Relaxed crystal structures

CuSbTe (Pnma), relaxed in r2SCAN:
{"group": "Pnma", "cell": {"a": 12.922, "b": 4.328, "c": 6.103}, "sites": [["Cu", "4c", 0.1758, 0.25, 0.0902], ["Sb", "4c", 0.0208, 0.25, 0.3491], ["Te", "4c", 0.1737, 0.75, 0.8656]]}

Cu6TaNbTe8 (F-43m), relaxed in r2SCAN:
{"group": "F-43m", "cell": {"a": 11.923}, "sites": [["Ta", "4a", 0, 0, 0], ["Nb", "4b", 0.5, 0.5, 0.5], ["Cu", "24f", 0.2498, 0, 0], ["Te", "16e", 0.1282, 0.1282, 0.1282], ["Te", "16e", 0.6283, 0.6283, 0.6283]]}

LuCuTe2 (R3m), relaxed in r2SCAN:
{"group": "R3m", "cell": {"a": 4.285, "c": 21.149}, "sites": [["Cu", "3a", 0, 0, 0], ["Lu", "3a", 0, 0, 0.1348], ["Te", "3a", 0, 0, 0.3764], ["Te", "3a", 0, 0, 0.878]]}

TaCu3Po4 (Fmm2), relaxed in r2SCAN:
{"group": "Fmm2", "cell": {"a": 8.519, "b": 8.525, "c": 12.57}, "sites": [["Ta", "4a", 0, 0, 0], ["Cu", "8b", 0.25, 0.25, -0.0031], ["Cu", "4a", 0, 0, 0.2233], ["Po", "8d", 0.2693, 0, 0.1254], ["Po", "8c", 0, 0.2506, 0.8669]]}

TaCu3Po4 (Pc), relaxed in r2SCAN:
{"group": "Pc", "cell": {"a": 14.583, "b": 4.242, "c": 7.18, "beta": 100.02}, "sites": [["Ta", "2a", 0, 0.1914, 0], ["Cu", "2a", 0.1961, 0.2051, 0.0635], ["Cu", "2a", 0.4455, 0.2559, 0.8141], ["Cu", "2a", 0.6935, 0.2524, 0.5631], ["Po", "2a", 0.1213, 0.2877, 0.3719], ["Po", "2a", 0.3753, 0.2434, 0.126], ["Po", "2a", 0.6286, 0.2473, 0.8771], ["Po", "2a", 0.8841, 0.2897, 0.6272]]}
